Relaxed crystal structures

Rb2K2BeP2 (R-3m), relaxed in HSEsol:
{"group": "R-3m", "cell": {"a": 5.579, "c": 25.884}, "sites": [["Rb", "6c", 0, 0, 0.2083], ["K", "6c", 0, 0, 0.3747], ["Be", "3a", 0, 0, 0], ["P", "6c", 0, 0, 0.0765]]}

Be3P2 (I41/acd), relaxed in HSEsol:
{"group": "I4_1/acd", "origin": 2, "cell": {"a": 10.128, "c": 20.18}, "sites": [["Be", "32g", 0.1287, 0.3707, 0.0594], ["Be", "32g", 0.1224, 0.63, 0.0655], ["Be", "32g", 0.123, 0.1207, 0.0627], ["P", "16d", 0, 0.25, -0.0015], ["P", "16e", 0.2442, 0, 0.25], ["P", "32g", 0.2484, 0.2526, 0.1249]]}

Be3P2 (P42/nmc), relaxed in HSEsol:
{"group": "P4_2/nmc", "origin": 1, "cell": {"a": 7.138, "c": 10.162}, "sites": [["Be", "8g", 0, 0.2404, 0.1211], ["Be", "8g", 0, 0.2591, 0.3802], ["Be", "8g", 0, 0.2488, 0.6303], ["P", "4c", 0, 0, 0.2519], ["P", "4d", 0, 0.5, 0.2456], ["P", "8f", 0.2492, 0.2492, 0]]}

K3P (P63cm), relaxed in HSEsol:
{"group": "P6_3cm", "cell": {"a": 9.733, "c": 9.927}, "sites": [["K", "2a", 0, 0, 0.29], ["K", "4b", "1/3", "2/3", 0.2212], ["K", "6c", 0.3011, 0, 0.5767], ["K", "6c", 0.3621, 0, 0.914], ["P", "6c", 0.3303, 0, 0.2451]]}
